Relaxed surfaces of TeCa3O6 (P-31c)

Miller indices refer to the conventional cell with roughly a = 5.7 Å, c = 10.0 Å. A slab's termination, or an adsorbate's site, needn't be the most stable one. Unless it was free, the lattice is the bulk crystal's, which may come from another functional.

A (0001) slab (12 Ca, 24 O and 4 Te atoms), relaxed in r2SCAN:
40
Lattice="5.7131 0 0 -2.8566 4.9477 0 0 0 34.2179" pbc="T T F"
Ca 2.857 1.649 7.997
O 0.687 1.839 8.339
O -1.608 3.433 8.339
O 0.92 4.624 8.339
Te 0 3.298 9.359
Ca 0 0 9.602
O -0.842 1.989 10.564
O 1.555 3.224 10.564
O -0.713 4.682 10.564
Ca 2.857 1.649 11.552
Ca 0 3.298 12.484
O 3.654 0.305 13.437
O 1.294 1.631 13.437
O 3.622 3.012 13.437
Ca 0 0 14.579
Te 2.857 1.649 14.589
O 2.025 0.336 15.735
O 4.409 1.586 15.735
O 2.135 3.026 15.735
Ca 0 3.298 16.542
Ca 2.857 1.649 17.676
O 0.722 1.922 18.483
O -1.553 3.362 18.483
O 0.831 4.612 18.483
Ca 0 0 19.639
Te 0 3.298 19.629
O -0.765 1.936 20.781
O 1.563 3.317 20.781
O -0.798 4.643 20.781
Ca 2.857 1.649 21.734
Ca 0 3.298 22.666
O 3.569 0.266 23.654
O 1.302 1.724 23.654
O 3.698 2.958 23.654
Ca 0 0 24.615
Te 2.857 1.649 24.859
O 1.936 0.324 25.879
O 4.464 1.515 25.879
O 2.169 3.109 25.879
Ca 0 3.298 26.221

A (10-10) slab (18 Ca, 36 O and 6 Te atoms), relaxed in r2SCAN:
60
Lattice="5.7131 0 0 0 10.1438 0 0 0 29.8631" pbc="T T F"
Ca 0 2.536 7.697
O 3.731 1.392 7.875
O 1.982 3.68 7.875
O 1.293 1.355 9.107
Te 2.857 2.536 9.136
O 4.42 3.717 9.107
Ca 2.793 5.54 9.22
Ca 2.92 9.676 9.22
O 0.784 6.426 9.446
O 4.929 8.79 9.446
O 3.587 1.398 10.537
O 2.126 3.674 10.537
Te 0 7.608 10.721
Ca 0.001 0.514 10.843
Ca 5.712 4.558 10.843
O 4.145 6.45 10.793
O 1.569 8.766 10.793
O 0.797 6.478 12.111
O 4.916 8.737 12.111
Ca 2.857 7.608 12.423
Ca 2.857 2.536 12.475
O 0.817 1.388 12.795
O 4.896 3.684 12.795
O 4.158 1.388 14.069
Te 0 2.536 14.125
O 1.556 3.684 14.069
Ca 0.003 5.629 14.094
Ca 5.71 9.587 14.094
O 3.593 6.459 14.371
O 2.12 8.757 14.371
O 0.736 1.387 15.492
O 4.977 3.685 15.492
Te 2.857 7.608 15.738
Ca 2.86 0.557 15.769
Ca 2.853 4.515 15.769
O 1.301 6.459 15.795
O 4.412 8.756 15.795
O 3.674 6.46 17.068
O 2.039 8.756 17.068
Ca 0 2.536 17.44
Ca 0 7.608 17.388
O 3.653 1.406 17.752
O 2.06 3.665 17.752
Ca 2.858 5.586 19.02
Ca 2.855 9.63 19.02
O 1.288 1.378 19.07
Te 2.857 2.536 19.143
O 4.425 3.694 19.07
O 0.731 6.47 19.326
O 4.982 8.746 19.326
O 3.641 1.354 20.417
O 2.072 3.718 20.417
Ca 5.65 0.468 20.643
Ca 0.063 4.604 20.643
Te 0 7.608 20.727
O 4.15 6.427 20.756
O 1.563 8.789 20.756
O 0.875 6.464 21.988
O 4.838 8.752 21.988
Ca 2.857 7.608 22.166

A (0001) slab (18 Ca, 36 O and 6 Te atoms), relaxed in r2SCAN with the first 22 atoms held:
60
Lattice="5.7131 0 0 -2.8566 4.9477 0 0 0 44.3617" pbc="T T F"
Ca 0 3.298 16.564
Ca 2.857 1.649 17.654
O 0.74 1.932 18.499
O -1.554 3.341 18.499
O 0.814 4.623 18.499
Ca 0 0 19.645
Te 0 3.298 19.645
O -0.74 1.932 20.791
O 1.554 3.341 20.791
O -0.814 4.623 20.791
Ca 2.857 1.649 21.636
Ca 0 3.298 22.726
O 3.67 0.325 23.571
O 1.303 1.607 23.571
O 3.597 3.016 23.571
Ca 0 0 24.717
Te 2.857 1.649 24.717
O 2.043 0.325 25.863
O 4.41 1.607 25.863
O 2.116 3.016 25.863
Ca 0 3.298 26.708
Ca 2.857 1.649 27.798
Ca 2.857 1.649 7.982
O 0.689 1.84 8.331
O -1.608 3.431 8.331
O 0.919 4.625 8.331
Te 0 3.298 9.351
Ca 0 0 9.595
O -0.84 1.989 10.556
O 1.554 3.226 10.556
O -0.714 4.681 10.556
Ca 2.857 1.649 11.54
Ca 0 3.298 12.48
O 3.659 0.309 13.426
O 1.294 1.625 13.426
O 3.616 3.014 13.426
Ca 0 0 14.573
Te 2.857 1.649 14.578
O 2.032 0.33 15.725
O 4.411 1.595 15.725
O 2.127 3.023 15.725
O 0.73 1.925 28.637
O -1.554 3.353 28.637
O 0.824 4.617 28.637
Ca 0 0 29.788
Te 0 3.298 29.784
O -0.76 1.933 30.936
O 1.562 3.323 30.936
O -0.802 4.639 30.936
Ca 2.857 1.649 31.882
Ca 0 3.298 32.822
O 3.571 0.267 33.806
O 1.302 1.722 33.806
O 3.696 2.959 33.806
Ca 0 0 34.767
Te 2.857 1.649 35.011
O 1.938 0.323 36.031
O 4.464 1.517 36.031
O 2.167 3.108 36.031
Ca 0 3.298 36.38
